Relaxed crystal structures

Hf5TaN6 (C2/m), relaxed in r2SCAN:
{"group": "C2/m", "cell": {"a": 5.521, "b": 9.557, "c": 5.503, "beta": 109.32}, "sites": [["Hf", "2a", 0, 0, 0], ["Hf", "4g", 0, 0.3369, 0], ["Hf", "4h", 0, 0.1662, 0.5], ["Ta", "2d", 0, 0.5, 0.5], ["N", "4i", 0.2461, 0, 0.7506], ["N", "8j", 0.2472, 0.1689, 0.248]]}

AlZr6N4 (P63/mmc), relaxed in r2SCAN:
{"group": "P6_3/mmc", "cell": {"a": 3.247, "c": 35.548}, "sites": [["Zr", "4f", "1/3", "2/3", 0.0365], ["N", "4e", 0, 0, 0.0747], ["Zr", "4f", "2/3", "1/3", 0.1117], ["N", "4f", "1/3", "2/3", 0.1481], ["Zr", "4e", 0, 0, 0.185], ["Al", "2d", "2/3", "1/3", 0.25]]}

HfZr2N2 (P-3m1), relaxed in r2SCAN:
{"group": "P-3m1", "cell": {"a": 3.2, "c": 8.05}, "sites": [["Hf", "1a", 0, 0, 0], ["N", "2d", "1/3", "2/3", 0.8454], ["Zr", "2d", "1/3", "2/3", 0.3339]]}

Al5Ti3N8 (R-3m), relaxed in r2SCAN:
{"group": "R-3m", "cell": {"a": 5.802, "c": 14.469}, "sites": [["Al", "3a", 0, 0, 0], ["Al", "3b", 0, 0, 0.5], ["Al", "9d", 0.5, 0, 0.5], ["Ti", "9e", 0.5, 0, 0], ["N", "6c", 0, 0, 0.243], ["N", "18h", 0.1703, 0.8297, 0.5796]]}
